Relaxed structures: amorphous SiO2/HfO2 with an oxide layer of 75% P and 25% Mg

Each slab has the added oxide between SiO2 below and HfO2 above. Learned potentials melted, quenched and relaxed it. DFT then relaxed only its middle, for up to 12 steps.

A slab (Hf24Mg2O113P6Si24), relaxed in r2SCAN:
169
Lattice="10.5 0 0 0 10.5 0 0 0 30" pbc="T T F"
O 7.074 5.351 5.398
O 8.519 3.264 5.469
O 4.987 6.878 5.558
O 9.658 9.838 5.589
O 0.181 1.954 5.737
O 0.359 4.674 5.75
O 5.812 2.971 5.836
O 2.232 6.563 5.828
O 10.15 7.222 5.761
O 7.643 7.976 5.838
O 3.707 4.437 5.872
Si 6.57 6.749 6.048
Si 7.146 3.866 6.066
Si 9.993 3.36 6.16
Si 3.713 6.039 6.221
Si 0.732 6.16 6.329
Si 9.18 8.419 6.265
Si 0.029 0.477 6.389
O 3.584 1.677 6.481
Si 4.358 3.107 6.57
O 1.559 10.446 6.597
Si 2.772 0.63 7.439
O 6.54 6.491 7.636
O 7.267 3.893 7.691
O 9.779 0.637 7.833
O 9.819 3.483 7.772
O 3.912 6.239 7.824
O 9.44 8.628 7.884
O 0.684 6.24 7.959
O 3.672 9.899 8.041
O 4.418 3.445 8.14
Si 8.556 4.02 8.646
Si 5.299 6.483 8.648
O 2.139 1.494 8.668
Si 9.726 9.904 8.91
O 8.817 5.601 8.969
O 5.31 8.013 9.178
Si 10.4 5.914 9.332
Si 4.414 9.33 9.375
O 0.696 9.99 9.589
Si 4.724 3.792 9.694
O 5.36 5.298 9.755
O 5.282 0.071 9.922
Si 1.352 0.938 9.967
O 8.576 3.297 10.079
O 8.643 9.821 10.056
O 5.781 2.684 10.18
O 0.379 4.603 10.175
O 0.319 7.152 10.348
O 0.267 1.986 10.436
O 3.35 8.841 10.486
Si 5.915 1.223 10.836
Si 10.029 3.346 10.814
O 3.492 3.706 10.793
O 2.342 0.625 11.196
O 7.394 0.969 11.254
Si 2.663 9.629 11.701
Si 8.36 10.162 11.652
P 0.186 7.763 11.781
O 9.346 8.331 11.941
O 1.324 8.76 12.039
O 4.991 1.259 12.237
O 9.902 3.544 12.394
Si 3.124 3.8 12.375
O 7.08 9.239 12.381
O 9.316 0.298 12.721
O 2.762 5.331 12.771
O 0.481 6.652 12.839
O 1.89 2.905 12.921
O 3.54 9.722 13.013
O 4.479 3.419 13.283
P 5.326 2.124 13.476
Si 0.412 3.214 13.65
O 6.774 2.324 13.672
Si 1.602 5.854 13.773
P 7.066 8.724 13.83
O 7.928 7.464 13.96
Mg 8.647 1.263 14.245
O 5.61 8.381 14.228
O 0.661 4.69 14.392
O 10.278 2.216 14.662
O 7.669 4.816 14.75
O 4.725 1.375 14.752
Hf 4.228 9.733 14.814
O 7.518 9.841 14.794
O 2.325 6.637 14.98
Hf 8.851 6.522 15.448
O 2.555 9.087 15.486
O 0.076 7.515 15.668
P 7.393 4.032 16.022
Si 1.664 7.794 15.958
O 7.623 2.498 16.084
O 5.9 4.049 16.505
O 5.476 10.143 16.546
O 9.051 0.174 16.61
O 7.906 7.666 16.606
Hf 5.688 1.822 16.816
O 1.107 0.358 16.955
O 8.434 4.8 16.961
Hf 7.409 9.502 17.049
P 10.224 0.633 17.466
O 1.903 7.864 17.565
O 4.312 2.557 17.996
O 9.99 2.007 18.109
O 6.649 0.884 18.322
O 6.297 5.978 18.418
O 0.333 4.758 18.603
O 3.432 0.06 18.698
O 2.958 5.193 18.664
Hf 1.732 9.562 18.707
Hf 5.121 4.399 18.819
O 10.187 10.193 18.777
O 6.963 3.479 18.852
O 7.009 8.773 18.862
Hf 8.741 4.526 19.04
Mg 5.249 9.814 19.038
P 1.658 4.59 19.33
O 1.894 3.123 19.691
O 4.726 8.128 19.835
Hf 3.462 1.654 19.99
Hf 6.561 7.103 19.963
Hf 10.123 1.42 20.16
Hf 6.838 1.897 20.163
Hf 3.2 6.966 20.174
O 1.87 8.347 20.202
O 4.983 3.035 20.349
O 8.904 3.036 20.31
O 8.283 5.869 20.357
O 1.549 0.629 20.452
O 4.966 5.677 20.548
O 5.169 0.543 20.576
O 8.418 0.525 20.6
O 1.607 5.489 20.587
O 3.267 1.659 22.227
O 6.772 1.656 22.226
O 10.27 1.659 22.23
O 3.266 6.91 22.228
O 6.771 6.907 22.224
O 10.272 6.907 22.224
O 3.27 4.381 22.423
O 6.77 4.379 22.417
O 10.271 4.379 22.425
O 3.269 9.632 22.425
O 6.771 9.628 22.42
O 10.269 9.63 22.42
Hf 1.518 0.246 22.712
Hf 5.021 0.244 22.709
Hf 8.52 0.246 22.71
Hf 1.521 5.496 22.712
Hf 5.02 5.495 22.708
Hf 8.521 5.494 22.706
Hf 3.27 2.908 23.812
Hf 6.77 2.908 23.809
Hf 10.269 2.908 23.816
Hf 3.269 8.158 23.813
Hf 6.771 8.157 23.809
Hf 10.269 8.157 23.81
O 1.52 1.613 24.187
O 5.019 1.612 24.181
O 8.52 1.613 24.186
O 1.52 4.056 24.239
O 5.021 4.054 24.235
O 8.516 4.056 24.237
O 1.518 6.863 24.186
O 5.022 6.861 24.182
O 8.521 6.863 24.179
O 1.517 9.306 24.238
O 5.021 9.303 24.236
O 8.519 9.305 24.237

A slab (Hf24Mg2O113P6Si24), relaxed in r2SCAN:
169
Lattice="10.5 0 0 0 10.5 0 0 0 30" pbc="T T F"
O 1.726 0.815 5.391
O 8.563 4.352 5.445
O 8.873 7.211 5.524
O 9.904 9.843 5.512
O 4.494 1.259 5.59
O 7.326 1.817 5.715
O 9.898 2.016 5.749
O 2.766 3.223 5.772
O 5.592 3.574 5.996
Si 0.227 0.651 6.053
Si 2.967 1.622 6.083
Si 8.563 2.838 6.13
Si 8.208 5.837 6.101
O 6.58 5.995 6.053
Si 5.797 2.002 6.258
O 1.761 5.754 6.277
Si 9.53 8.482 6.34
Si 2.728 4.519 6.726
Si 5.654 4.928 6.862
O 0.451 7.987 6.894
O 4.114 5.325 6.987
Si 1.43 6.865 7.428
O 8.553 8.902 7.553
O 0.432 0.506 7.669
O 2.876 1.287 7.677
O 8.455 3.114 7.744
O 8.64 5.703 7.671
O 5.712 1.647 7.829
O 2.188 3.916 8.141
O 2.737 7.598 8.058
O 6.353 4.644 8.308
Si 7.969 4.474 8.518
Si 1.719 0.686 8.652
O 0.811 6.047 8.68
O 6.681 10.021 8.971
Si 8.082 9.222 9.05
Si 5.958 0.931 9.243
Si 1.589 4.793 9.35
O 2.131 9.771 9.314
Si 2.766 8.311 9.52
O 1.355 1.616 9.931
O 7.948 7.824 9.85
O 9.052 10.2 9.934
O 4.308 8.326 9.994
O 8.262 4.602 10.073
O 4.77 0.342 10.186
O 6.721 2.003 10.176
O 0.464 4.158 10.288
O 2.86 5.223 10.28
O 2.045 7.585 10.803
Si 4.926 9.404 11.011
Si 2.537 6.212 11.54
Si 7.642 7.903 11.454
Si 1.231 1.497 11.559
O 6.305 8.803 11.575
Si 9.154 10.361 11.566
Si 8.01 4.846 11.652
Si 6.868 2.046 11.803
O 0.182 0.296 11.912
Si 0.372 4.299 11.91
O 7.478 6.366 11.953
O 8.108 1.015 12.113
O 2.736 1.361 12.098
O 8.78 8.866 12.142
O 7.098 3.611 12.19
O 0.686 2.792 12.37
O 9.418 4.736 12.415
O 1.359 5.495 12.386
O 4.136 9.756 12.378
O 5.487 1.576 12.526
O 3.81 6.401 12.539
Si 4.073 0.827 12.775
O 3.693 4.21 13.879
P 4.042 5.632 13.933
O 3.812 0.877 14.375
O 5.392 6.051 14.455
O 2.976 6.479 14.837
O 9.218 8.091 15.361
O 7.736 3.768 15.487
O 0.611 5.88 15.548
Mg 6.605 5.361 15.738
P 3.644 1.063 15.878
P 1.986 6.263 16.017
O 2.186 1.544 16.143
O 4.571 2.405 16.11
O 10.001 10.393 16.242
O 9.78 2.567 16.351
P 9.229 9.095 16.473
P 8.301 2.91 16.589
Mg 9.626 6.505 16.621
O 1.988 7.639 16.745
O 4.045 10.456 16.775
O 7.538 1.611 16.896
O 2.538 5.19 16.97
O 7.779 9.417 16.981
O 5.544 4.433 17.237
O 7.658 6.356 17.181
Hf 0.573 1.314 17.262
P 4.793 3.143 17.451
O 9.858 8.299 17.703
O 8.262 3.712 17.933
O 3.491 3.229 18.245
Hf 7.045 8.11 18.446
O 5.622 2.337 18.502
O 0.277 6.047 18.543
Hf 1.487 8.139 18.616
O 5.749 9.724 18.629
O 0.687 10.298 18.616
Hf 7.095 0.737 18.71
O 0.729 2.931 18.655
O 5.592 6.606 18.676
Hf 1.922 4.694 18.89
Hf 7.138 5.11 18.91
O 2.632 6.594 19.408
O 8.844 1.394 19.481
O 2.982 9.075 19.505
O 8.084 9.539 19.603
O 8.002 6.842 19.719
Hf 9.94 2.917 20.224
Hf 9.923 10.115 20.193
Hf 4.436 2.741 20.309
O 8.615 4.507 20.279
Hf 9.8 6.225 20.287
Hf 4.44 6.309 20.274
Hf 4.569 9.96 20.318
O 3.384 1.169 20.39
O 3.308 4.446 20.391
O 5.834 4.685 20.543
O 0.266 8.164 20.503
O 5.997 1.109 20.639
O 0.637 4.638 20.733
O 5.473 8.108 20.838
O 0.431 1.227 20.873
O 4.601 2.899 22.393
O 9.851 2.899 22.387
O 4.598 6.402 22.393
O 9.849 6.401 22.388
O 4.597 9.9 22.394
O 9.848 9.899 22.388
O 1.879 2.9 22.587
O 7.128 2.901 22.59
O 1.877 6.4 22.587
O 7.126 6.403 22.591
O 1.876 9.9 22.587
O 7.125 9.901 22.591
Hf 0.765 1.15 22.871
Hf 6.015 1.151 22.879
Hf 0.766 4.648 22.872
Hf 6.016 4.651 22.877
Hf 0.764 8.15 22.872
Hf 6.013 8.151 22.88
Hf 3.351 2.899 23.977
Hf 8.603 2.9 23.975
Hf 3.349 6.399 23.977
Hf 8.602 6.401 23.974
Hf 3.348 9.899 23.978
Hf 8.602 9.9 23.975
O 9.897 1.151 24.343
O 4.646 4.649 24.347
O 9.897 4.648 24.342
O 9.897 8.15 24.345
O 4.646 1.149 24.35
O 2.204 1.151 24.4
O 7.456 1.151 24.403
O 2.205 4.65 24.401
O 7.458 4.653 24.402
O 2.204 8.15 24.399
O 4.645 8.15 24.352
O 7.457 8.152 24.404

A slab (Hf24Mg2O113P6Si24), relaxed in r2SCAN:
169
Lattice="10.5 0 0 0 10.5 0 0 0 30" pbc="T T F"
O 9.453 1.031 5.463
O 2.692 1.472 5.476
O 0.976 9.902 5.455
O 3.424 9.337 5.649
O 3.265 4.152 5.698
O 4.354 6.725 5.722
O 9.105 8.671 5.662
O 8.498 3.562 5.845
Si 9.963 10.041 5.975
O 0.69 3.065 6.094
O 5.934 4.643 6.133
Si 2.359 10.477 6.071
Si 2.338 2.895 6.226
O 8.193 6.123 6.189
Si 9.647 2.476 6.258
Si 4.397 5.188 6.337
Si 4.208 8.184 6.469
Si 7.524 4.675 6.573
O 5.645 8.907 6.747
Si 8.807 7.499 6.795
O 9.979 10.101 7.597
O 2.252 0.192 7.703
O 10.143 7.243 7.658
O 9.347 2.107 7.821
O 2.799 2.696 7.783
O 3.351 7.867 7.822
O 7.481 0.161 7.949
O 3.961 5.355 7.905
O 7.769 8.031 7.902
Si 6.704 9.219 7.932
O 7.533 4.379 8.16
Si 9.003 0.622 8.379
Si 2.952 1.328 8.647
Si 3.072 6.487 8.657
O 1.5 6.109 8.79
O 4.458 0.77 8.911
Si 0.326 7.148 9.063
O 5.773 9.061 9.274
O 1.057 8.459 9.624
Si 7.206 4.153 9.737
O 9.362 0.47 9.979
O 2.125 1.779 9.985
O 6.838 2.577 9.973
Si 4.713 10.048 9.991
O 9.763 6.497 10.051
O 3.806 6.644 10.095
O 6.051 5.217 10.153
O 0.539 4.13 10.436
O 3.339 9.378 10.606
O 8.447 4.422 10.755
Si 9.868 5.145 10.927
Si 1.387 2.847 11.003
Si 5.026 6.111 11.02
Si 1.842 8.813 10.996
O 5.502 0.359 11.117
Si 6.077 1.869 11.243
Si 10.149 0.495 11.436
O 4.844 2.85 11.454
O 5.844 7.444 11.609
O 0.908 9.971 11.607
O 0.246 1.964 11.731
O 2.438 3.488 12.023
O 1.786 7.452 11.977
O 4.374 5.292 12.232
O 10.165 5.798 12.404
O 7.088 1.646 12.478
Si 3.982 3.715 12.512
O 9.177 0.146 12.67
O 7.033 9.366 12.745
P 6.164 8.106 12.996
Si 0.83 6.681 13.081
Si 7.68 0.334 13.237
O 4.714 8.792 13.262
O 4.276 3.296 13.976
O 6.612 7.198 14.037
O 0.397 8.014 13.988
O 1.441 5.559 14.14
O 2.573 9.385 14.112
P 4.101 9.38 14.576
O 7.484 0.612 14.805
O 4.581 0.25 14.91
P 1.233 8.953 14.927
O 1.649 3.16 15.23
O 0.535 10.231 15.22
P 1.204 4.618 15.432
Mg 3.779 3.681 15.698
O 4.277 8.341 15.658
O 10.321 4.749 15.994
O 7.333 4.247 16.077
O 4.95 5.373 16.066
O 1.708 8.108 16.08
Mg 1.028 1.38 16.209
Hf 6.231 1.145 16.298
O 2.398 5.174 16.295
P 6.361 5.257 16.679
O 4.892 2.565 16.846
Hf 3.418 6.912 16.788
O 6.979 6.606 16.988
O 5.809 10.051 17.241
O 10.354 2.298 17.41
Hf 8.892 3.625 17.522
O 7.424 2.057 17.772
O 1.444 0.385 17.93
O 6.123 4.702 18.182
O 4.682 7.044 18.292
O 2.778 2.91 18.38
O 8.912 5.421 18.407
O 2.216 7.295 18.367
O 1.091 4.846 18.617
Hf 4.903 3.07 18.823
O 7.259 8.483 18.923
O 10.311 8.52 18.937
Hf 7.12 6.471 19.094
Hf 1.695 9.337 19.061
Hf 5.525 9.665 19.112
O 5.302 1.199 19.242
Hf 0.011 6.541 19.249
Hf 0.258 1.594 19.337
P 2.142 3.987 19.28
O 9.142 2.949 19.521
O 3.678 9.055 19.643
O 9.174 0.418 19.675
O 3.438 4.786 19.654
Hf 7.519 1.778 19.966
Hf 3.624 6.952 20.055
O 8.813 6.985 20.3
Hf 8.643 9.031 20.262
O 1.387 3.205 20.38
O 6.302 3.325 20.375
O 1.128 0.046 20.485
O 5.695 6.874 20.527
O 6.875 10.325 20.547
O 1.46 6.935 20.582
O 2.594 1.708 22.193
O 7.844 1.708 22.195
O 2.593 5.202 22.191
O 7.843 5.204 22.196
O 2.592 8.707 22.188
O 7.841 8.706 22.194
O 0.066 1.711 22.389
O 5.315 1.703 22.383
O 0.064 5.206 22.387
O 5.315 5.2 22.387
O 0.064 8.707 22.389
O 5.314 8.702 22.385
Hf 1.183 3.459 22.677
Hf 6.433 3.452 22.676
Hf 1.178 6.956 22.672
Hf 6.429 6.952 22.676
Hf 1.18 10.458 22.675
Hf 6.431 10.454 22.675
Hf 3.847 1.702 23.776
Hf 9.096 1.707 23.78
Hf 3.844 5.2 23.777
Hf 9.095 5.205 23.78
Hf 3.842 8.701 23.774
Hf 9.092 8.705 23.779
O 2.548 6.957 24.144
O 2.55 10.453 24.148
O 4.994 3.449 24.201
O 2.552 3.456 24.152
O 7.801 3.456 24.152
O 10.244 3.458 24.205
O 4.989 6.95 24.2
O 7.798 6.959 24.151
O 10.24 6.955 24.201
O 4.991 10.452 24.198
O 7.799 10.456 24.151
O 10.241 10.457 24.2

A slab (Hf24Mg2O113P6Si24), relaxed in r2SCAN:
169
Lattice="10.5 0 0 0 10.5 0 0 0 30" pbc="T T F"
O 9.097 1.572 5.359
O 8.231 4.339 5.447
O 7.171 6.848 5.449
O 8.261 9.441 5.504
O 0.413 10.182 5.748
Si 9.341 0.075 6.01
O 5.529 4.785 6.119
Si 7.1 5.345 6.129
Si 7.196 8.347 6.137
O 3.192 10.084 6.1
Si 8.939 3.014 6.151
O 5.653 8.899 6.154
O 5.599 0.946 6.333
O 2.897 3.779 6.572
O 10.487 3.394 6.662
Si 4.717 10.113 6.72
Si 1.708 10.411 6.732
O 1.726 1.472 7.17
O 7.702 2.66 7.174
Si 1.526 3.075 7.236
Si 4.393 4.19 7.178
Si 6.295 1.896 7.471
O 9.164 0.213 7.628
O 7.541 5.536 7.689
O 7.702 8.119 7.666
O 5.116 2.912 7.873
O 1.435 9.415 7.988
O 4.487 10.1 8.329
O 4.138 5.215 8.411
Si 7.386 6.855 8.633
O 6.744 0.899 8.663
O 1.603 3.578 8.769
Si 8.28 0.438 8.948
O 5.848 6.997 9.132
Si 1.446 9.584 9.598
Si 4.897 5.824 9.718
O 8.97 1.624 9.799
O 8.377 6.739 9.887
O 0.826 0.547 10.046
Si 4.378 10.091 9.95
O 8.136 9.743 10.056
O 0.569 8.39 10.228
O 2.933 9.398 10.203
Si 1.503 3.824 10.32
O 5.71 4.76 10.627
O 3.835 6.593 10.645
O 4.245 1.035 10.663
Si 10.264 1.589 10.725
O 1.524 5.376 10.681
O 5.622 9.409 10.717
O 0.177 3.129 10.877
O 2.76 3.063 10.932
Si 7.12 9.522 11.328
Si 8.361 6.779 11.51
Si 2.651 6.098 11.604
Si 3.344 1.811 11.736
Si 0.574 8.002 11.808
O 7.158 2.917 11.933
Si 6.567 4.36 11.999
O 7.481 8.067 12.006
O 9.85 7.001 12.072
O 7.744 5.473 12.156
O 10.027 1.184 12.321
O 1.95 7.344 12.309
O 2.175 0.922 12.436
O 0.472 9.368 12.622
O 7.378 10.441 12.636
O 3.147 5.056 12.696
O 4.208 2.483 12.911
Si 0.795 0.36 13.056
Mg 8.045 1.756 13.077
O 5.598 4.594 13.334
Si 4.102 4.014 13.444
Mg 7.71 9.095 14.116
O 0.769 0.453 14.647
O 9.519 8.589 14.748
O 8.574 2.563 14.785
O 3.188 3.85 14.796
O 6.992 7.539 15.008
O 3.84 8.61 15.105
O 1.417 8.128 15.487
O 0.46 2.971 15.621
O 6.997 10.485 15.663
P 9.462 2.954 15.916
P 10.37 8.168 15.893
P 2.795 8.626 16.125
P 3.3 3.532 16.302
O 10.113 6.753 16.396
P 6.593 7.222 16.391
Hf 1.078 1.045 16.465
O 5.441 6.274 16.521
O 2.757 2.124 16.577
O 4.727 3.767 16.696
O 8.963 4.194 16.695
O 2.525 9.993 16.832
O 9.528 1.758 17.019
O 10.302 9.256 17.009
O 2.499 4.581 17.127
O 6.024 8.646 17.062
P 6.679 10.131 17.062
O 7.695 6.907 17.411
O 3.142 7.743 17.417
O 5.541 0.263 17.956
Hf 4.173 5.525 17.959
Hf 9.366 5.713 18.014
O 7.832 10.145 18.067
O 0.65 0.671 18.625
Hf 4.409 9.03 18.641
O 0.047 4.041 18.865
O 0.047 7.304 18.875
O 5.087 7.22 19.022
Hf 9.693 9.306 19.041
Hf 9.631 2.172 19.071
O 5.046 4.238 19.075
O 7.706 2.526 19.229
O 7.927 5.492 19.53
O 2.684 5.752 19.57
O 2.919 9.408 19.852
O 2.744 2.328 19.966
O 8.346 8.347 20.001
O 8.919 0.494 20.084
Hf 6.923 0.586 20.1
Hf 6.547 3.943 20.186
Hf 1.641 4.027 20.184
Hf 6.783 7.211 20.181
Hf 1.491 7.298 20.223
Hf 1.851 0.628 20.285
O 5.774 9.333 20.36
O 0.501 9.225 20.662
O 5.775 2.085 20.786
O 0.349 2.248 20.758
O 0.511 5.696 20.859
O 5.761 5.686 20.935
O 1.635 0.446 22.379
O 6.887 0.453 22.386
O 1.637 3.95 22.38
O 6.887 3.944 22.386
O 1.637 7.448 22.384
O 6.886 7.448 22.385
O 4.359 0.449 22.575
O 9.608 0.447 22.574
O 4.359 3.947 22.578
O 9.609 3.949 22.577
O 4.36 7.447 22.579
O 9.608 7.448 22.578
Hf 0.223 2.198 22.861
Hf 5.477 2.198 22.871
Hf 0.224 5.699 22.866
Hf 5.473 5.697 22.868
Hf 0.224 9.198 22.865
Hf 5.474 9.199 22.866
Hf 2.887 0.446 23.964
Hf 8.14 0.448 23.969
Hf 2.887 3.946 23.967
Hf 8.139 3.947 23.97
Hf 2.888 7.446 23.968
Hf 8.139 7.447 23.968
O 1.593 2.199 24.334
O 6.844 2.201 24.348
O 1.593 5.698 24.341
O 6.844 5.699 24.341
O 1.593 9.202 24.339
O 6.844 9.201 24.339
O 4.035 2.195 24.393
O 9.287 2.197 24.39
O 4.035 5.696 24.393
O 9.286 5.698 24.392
O 4.034 9.197 24.39
O 9.286 9.198 24.392

A slab (Hf24Mg2O113P6Si24), relaxed in r2SCAN:
169
Lattice="10.5 0 0 0 10.5 0 0 0 30" pbc="T T F"
O 8.393 4.509 5.266
O 8.244 7.063 5.255
O 7.973 9.884 5.34
O 0.347 5.81 5.477
O 7.394 2.097 5.608
O 5.726 4.216 5.74
O 3.001 4.612 5.769
Si 9.213 5.822 5.792
O 9.852 1.128 5.944
Si 7.237 3.66 6.044
Si 8.248 0.815 6.116
Si 8.273 8.459 6.097
O 0.649 3.451 6.187
Si 1.443 4.853 6.28
O 4.195 2.248 6.377
Si 4.308 3.884 6.464
O 9.821 8.393 6.534
Si 0.405 1.994 6.824
O 1.873 1.411 7.075
O 1.326 9.439 7.344
O 9.158 5.789 7.419
Si 3.43 1.327 7.464
O 7.431 8.527 7.512
O 3.8 10.243 7.569
O 7.784 0.582 7.67
O 7.485 3.846 7.657
O 1.698 5.361 7.811
Si 0.031 8.687 7.936
O 4.382 4.26 8.068
O 3.086 7.684 8.131
O 10.147 2.132 8.219
Si 2.68 9.255 8.191
Si 8.338 4.94 8.515
Si 7.905 9.722 8.551
Si 1.965 6.646 8.75
O 0.535 7.417 8.807
O 3.798 1.893 8.936
O 9.495 9.501 8.88
O 7.112 5.838 9.04
Si 4.41 3.309 9.371
O 9.303 4.299 9.582
Si 10.098 2.89 9.668
O 2.287 9.611 9.719
O 5.819 3.125 10.145
O 7.409 9.813 10.12
O 1.045 3.318 10.175
O 5.647 7.701 10.175
O 2.377 6.279 10.263
Si 6.644 6.449 10.438
O 3.424 3.826 10.535
O 2.477 1.342 11.006
O 9.398 2.232 10.991
Si 2.244 2.881 11.137
O 4.403 10.043 11.096
Si 2.77 10.277 11.137
O 8.051 6.656 11.181
O 5.787 5.425 11.35
Si 5.018 8.583 11.406
Si 5.954 3.845 11.603
Si 7.748 9.451 11.701
Si 2.484 6.755 11.817
O 3.748 7.765 11.981
O 9.131 8.714 12.11
O 7.368 3.435 12.199
Si 8.941 3.186 12.258
O 0.953 7.156 12.276
O 6.372 8.815 12.309
O 1.997 9.776 12.401
O 9.699 4.58 12.493
Hf 9.425 6.567 12.549
O 7.894 0.371 12.6
O 2.211 3.204 12.739
O 4.852 3.464 12.714
O 3.019 5.597 12.812
Mg 0.413 9.058 12.994
Si 3.463 4.129 13.201
O 9.135 2.246 13.61
P 8.703 0.775 13.848
O 7.876 6.645 14.027
O 9.984 10.468 14.089
O 10.058 7.42 14.576
O 3.762 4.208 14.814
O 7.932 0.684 15.156
P 8.671 7.203 15.201
O 3.805 1.883 15.809
O 8.107 8.363 15.985
Mg 10.137 0.27 16.069
P 3.716 3.36 16.079
O 0.791 1.808 16.209
O 8.681 5.938 16.244
O 5.44 9.74 16.187
O 10.372 4.149 16.298
O 2.274 3.798 16.605
P 0.918 3.101 16.914
Hf 7.186 10.107 16.913
O 0.213 9.158 16.988
O 4.699 3.877 17.1
Hf 4.218 0.355 17.245
O 2.676 9.48 17.193
P 9.512 5.103 17.251
O 8.973 0.595 17.631
P 1.364 9.31 17.933
O 6.052 1.05 17.951
O 10.488 5.982 18
O 8.648 4.216 18.101
O 0.717 3.118 18.404
O 3.354 1.832 18.506
O 1.396 8.034 18.85
O 7.017 9.271 18.811
O 1.173 0.089 18.86
Hf 4.553 3.403 19.125
O 8.197 6.915 19.142
O 4.348 10.058 19.211
Hf 9.617 0.721 19.445
O 2.991 4.471 19.549
O 4.626 6.948 19.621
O 6.361 4.101 19.675
Hf 9.978 7.075 19.721
O 7.787 1.559 19.949
Hf 6.455 7.555 19.927
Hf 6.14 0.283 19.967
Hf 8.211 3.631 20.119
Hf 2.926 0.673 20.267
Hf 1.267 3.879 20.322
O 9.753 9.382 20.311
Hf 2.887 7.569 20.355
O 10.09 2.402 20.484
O 9.826 5.112 20.537
O 4.841 1.861 20.58
O 1.392 6.293 20.881
O 2.389 9.327 20.92
O 1.917 2.168 21.032
O 5.881 9.027 21.162
O 6.837 6.528 21.671
O 9.294 7.441 21.85
O 8.614 3.43 22.13
O 3.568 3.898 22.24
O 6.199 0.516 22.349
Hf 9.993 9.428 22.314
O 3.586 0.518 22.4
O 8.906 0.621 22.377
O 6.097 3.963 22.358
O 3.636 7.368 22.364
O 0.814 3.991 22.583
Hf 0.145 5.987 22.565
Hf 5.076 2.245 22.735
Hf 10.244 2.189 22.842
Hf 5.182 5.778 22.765
O 0.886 0.332 22.907
O 0.908 7.936 23.113
Hf 4.983 9.457 23.078
Hf 7.757 7.199 23.437
O 5.781 7.726 23.567
Hf 7.668 3.891 23.761
O 9.061 5.624 23.773
Hf 7.536 0.578 23.914
Hf 2.362 3.994 23.885
O 8.496 9.099 23.876
Hf 2.462 0.714 24.046
Hf 2.602 7.34 24.022
O 6.43 2.33 24.244
O 3.709 2.315 24.276
O 3.787 5.606 24.285
O 6.631 5.565 24.263
O 1.333 5.749 24.326
O 8.905 2.248 24.395
O 1.231 2.324 24.448
O 3.163 9.295 24.471
O 5.92 10.135 24.653
